Relaxed crystal structures

KCuSe2 (P4/mbm), relaxed in r2SCAN:
{"group": "P4/mbm", "cell": {"a": 7.661, "c": 3.544}, "sites": [["K", "2a", 0, 0, 0], ["Cu", "2d", 0, 0.5, 0], ["Se", "4h", 0.1409, 0.6409, 0.5]]}

Cu21W11Se2S42 (C2), relaxed in r2SCAN:
{"group": "C2", "cell": {"a": 17.137, "b": 10.607, "c": 19.572, "beta": 105.23}, "sites": [["W", "4c", 0.1353, -0.0004, 0.9555], ["W", "4c", 0.4083, 0.0028, 0.8637], ["W", "4c", 0.6812, 0, 0.7727], ["W", "4c", 0.9544, -0.0005, 0.6812], ["W", "4c", 0.2274, -0.0002, 0.591], ["W", "2b", 0, 0.4996, 0.5], ["Cu", "4c", 0.2717, 0.0025, 0.9091], ["Cu", "4c", 0.5446, 0.0019, 0.8179], ["Cu", "4c", 0.8182, -0.001, 0.7275], ["Cu", "4c", 0.0905, -0.0002, 0.6354], ["Cu", "4c", 0.3638, -0.0002, 0.5456], ["Cu", "2a", 0, 0.5039, 0], ["Cu", "4c", 0.7715, -0.0008, 0.9093], ["Cu", "4c", 0.0468, 0.0002, 0.8171], ["Cu", "4c", 0.3174, 0.0011, 0.7275], ["Cu", "4c", 0.5908, -0.0001, 0.6363], ["Cu", "4c", 0.8631, -0.0006, 0.5452], ["Se", "4c", 0.0228, 0.1272, 0.9107], ["S", "4c", 0.2999, 0.1232, 0.8201], ["S", "4c", 0.5735, 0.1222, 0.729], ["S", "4c", 0.846, 0.1206, 0.6384], ["S", "4c", 0.1195, 0.1214, 0.5474], ["S", "4c", 0.3919, 0.121, 0.4569], ["S", "4c", 0.6646, 0.1214, 0.3658], ["S", "4c", 0.9377, 0.1213, 0.2763], ["S", "4c", 0.2104, 0.1203, 0.1841], ["S", "4c", 0.4836, 0.1244, 0.0937], ["S", "4c", 0.7564, 0.123, 0.0022], ["S", "4c", 0.1579, 0.8784, 0.8685], ["S", "4c", 0.4299, 0.8798, 0.7779], ["S", "4c", 0.703, 0.8778, 0.6866], ["S", "4c", 0.9758, 0.8778, 0.5947], ["S", "4c", 0.2492, 0.8778, 0.5048], ["S", "4c", 0.5215, 0.8781, 0.4136], ["S", "4c", 0.7946, 0.8787, 0.3227], ["S", "4c", 0.0665, 0.8782, 0.2324], ["S", "4c", 0.3415, 0.8794, 0.1412], ["S", "4c", 0.613, 0.8828, 0.0494], ["S", "4c", 0.8832, 0.8808, 0.9586]]}

Cu21W11Se4S40 (C2), relaxed in r2SCAN:
{"group": "C2", "cell": {"a": 17.15, "b": 10.639, "c": 19.58, "beta": 105.17}, "sites": [["W", "4c", 0.1353, 0.0018, 0.9548], ["W", "4c", 0.4083, 0.0016, 0.8636], ["W", "4c", 0.6806, 0.001, 0.7722], ["W", "4c", 0.9542, -0.0001, 0.681], ["W", "4c", 0.2274, -0.0004, 0.5909], ["W", "2b", 0, 0.4993, 0.5], ["Cu", "4c", 0.272, 0.0023, 0.9093], ["Cu", "4c", 0.544, 0.0011, 0.8172], ["Cu", "4c", 0.8179, 0.0002, 0.7274], ["Cu", "4c", 0.0903, -0.0004, 0.6352], ["Cu", "4c", 0.3638, -0.0006, 0.5457], ["Cu", "2a", 0, 0.5031, 0], ["Cu", "4c", 0.77, 0.003, 0.909], ["Cu", "4c", 0.0468, 0, 0.8167], ["Cu", "4c", 0.3173, 0, 0.7274], ["Cu", "4c", 0.5906, -0.0004, 0.636], ["Cu", "4c", 0.8629, -0.0005, 0.5452], ["Se", "4c", 0.0222, 0.1269, 0.9099], ["S", "4c", 0.3, 0.1219, 0.82], ["S", "4c", 0.5725, 0.1217, 0.7284], ["S", "4c", 0.846, 0.1208, 0.6383], ["S", "4c", 0.1197, 0.1211, 0.5475], ["S", "4c", 0.392, 0.1205, 0.457], ["S", "4c", 0.6646, 0.1204, 0.3657], ["S", "4c", 0.9378, 0.1212, 0.2767], ["S", "4c", 0.2118, 0.1225, 0.1849], ["S", "4c", 0.4837, 0.1229, 0.0941], ["S", "4c", 0.7565, 0.1241, 0.0026], ["S", "4c", 0.158, 0.8796, 0.8688], ["S", "4c", 0.4296, 0.879, 0.7777], ["S", "4c", 0.703, 0.879, 0.6865], ["S", "4c", 0.9756, 0.8784, 0.5946], ["S", "4c", 0.2492, 0.8781, 0.5048], ["S", "4c", 0.5216, 0.8781, 0.4137], ["S", "4c", 0.7949, 0.8788, 0.3229], ["S", "4c", 0.0669, 0.8792, 0.2325], ["S", "4c", 0.3416, 0.8809, 0.1414], ["S", "4c", 0.6131, 0.8827, 0.0492], ["Se", "4c", 0.8876, 0.8765, 0.955]]}

Cu21W11Se4S40 (P1), relaxed in r2SCAN:
{"group": "P1", "cell": {"a": 10.097, "b": 10.098, "c": 19.586, "alpha": 102.82, "beta": 102.92, "gamma": 63.64}, "sites": [["W", "1a", 0.134, 0.134, 0.9553], ["W", "1a", 0.4089, 0.409, 0.8634], ["W", "1a", 0.6837, 0.6788, 0.7728], ["W", "1a", 0.955, 0.9512, 0.6803], ["W", "1a", 0.2282, 0.2254, 0.5909], ["W", "1a", 0.5023, 0.4975, 0.5006], ["W", "1a", 0.7739, 0.7697, 0.4087], ["W", "1a", 0.0452, 0.0445, 0.3186], ["W", "1a", 0.3201, 0.3178, 0.229], ["W", "1a", 0.5917, 0.5897, 0.1364], ["W", "1a", 0.8632, 0.8661, 0.0455], ["Cu", "1a", 0.2723, 0.2736, 0.9089], ["Cu", "1a", 0.546, 0.5438, 0.8179], ["Cu", "1a", 0.8198, 0.8143, 0.7265], ["Cu", "1a", 0.0912, 0.0887, 0.6356], ["Cu", "1a", 0.3651, 0.3615, 0.5457], ["Cu", "1a", 0.6387, 0.6329, 0.4546], ["Cu", "1a", 0.9096, 0.9076, 0.3641], ["Cu", "1a", 0.1826, 0.1808, 0.2738], ["Cu", "1a", 0.457, 0.4526, 0.1827], ["Cu", "1a", 0.7265, 0.728, 0.0908], ["Cu", "1a", 0.4991, 0.5004, 0], ["Cu", "1a", 0.7722, 0.7705, 0.9098], ["Cu", "1a", 0.0426, 0.0433, 0.8165], ["Cu", "1a", 0.3187, 0.3162, 0.7273], ["Cu", "1a", 0.5937, 0.5876, 0.6366], ["Cu", "1a", 0.8649, 0.8598, 0.5445], ["Cu", "1a", 0.1376, 0.1343, 0.4548], ["Cu", "1a", 0.4112, 0.4075, 0.3648], ["Cu", "1a", 0.6831, 0.6795, 0.2725], ["Cu", "1a", 0.9512, 0.9548, 0.1825], ["Cu", "1a", 0.2287, 0.226, 0.0933], ["Se", "1a", 0.8959, 0.1476, 0.9105], ["Se", "1a", 0.1127, 0.3803, -0.0005], ["Se", "1a", 0.2916, 0.0238, 0.866], ["Se", "1a", 0.2371, 0.9849, 0.0447], ["S", "1a", 0.1804, 0.4212, 0.8198], ["S", "1a", 0.396, 0.6377, 0.9062], ["S", "1a", 0.5523, 0.308, 0.7774], ["S", "1a", 0.5068, 0.2679, 0.9503], ["S", "1a", 0.4545, 0.6925, 0.729], ["S", "1a", 0.6714, 0.9073, 0.8153], ["S", "1a", 0.8273, 0.578, 0.6869], ["S", "1a", 0.7809, 0.5373, 0.8595], ["S", "1a", 0.7264, 0.9628, 0.6373], ["S", "1a", 0.9402, 0.1805, 0.723], ["S", "1a", 0.0982, 0.8525, 0.5943], ["S", "1a", 0.0549, 0.809, 0.7667], ["S", "1a", 0.9992, 0.2388, 0.5475], ["S", "1a", 0.2154, 0.4542, 0.634], ["S", "1a", 0.3711, 0.1259, 0.5048], ["S", "1a", 0.327, 0.0829, 0.6773], ["S", "1a", 0.2729, 0.5117, 0.4575], ["S", "1a", 0.4902, 0.7261, 0.5435], ["S", "1a", 0.645, 0.3974, 0.4145], ["S", "1a", 0.6011, 0.3547, 0.5869], ["S", "1a", 0.5452, 0.7819, 0.3656], ["S", "1a", 0.7596, -0.001, 0.452], ["S", "1a", 0.9162, 0.672, 0.3225], ["S", "1a", 0.8746, 0.6264, 0.4948], ["S", "1a", 0.8159, 0.0582, 0.2763], ["S", "1a", 0.0327, 0.2733, 0.362], ["S", "1a", 0.1863, 0.9464, 0.2321], ["S", "1a", 0.1458, 0.901, 0.4048], ["S", "1a", 0.0908, 0.3319, 0.1861], ["S", "1a", 0.3082, 0.5463, 0.2718], ["S", "1a", 0.4625, 0.2177, 0.1429], ["S", "1a", 0.4188, 0.1744, 0.3151], ["S", "1a", 0.3628, 0.602, 0.0938], ["S", "1a", 0.5783, 0.8185, 0.1798], ["S", "1a", 0.7324, 0.4927, 0.0496], ["S", "1a", 0.693, 0.4458, 0.2223], ["S", "1a", 0.6329, 0.878, 0.0025], ["S", "1a", 0.8506, 0.0902, 0.0902], ["S", "1a", 0.0004, 0.7679, 0.9595], ["S", "1a", 0.9627, 0.7208, 0.1319]]}

Cu2WS4 (I-42m), relaxed in r2SCANh:
{"group": "I-42m", "cell": {"a": 5.431, "c": 10.622}, "sites": [["W", "2a", 0, 0, 0], ["Cu", "4c", 0, 0.5, 0], ["S", "8i", 0.2361, 0.2361, 0.1212]]}
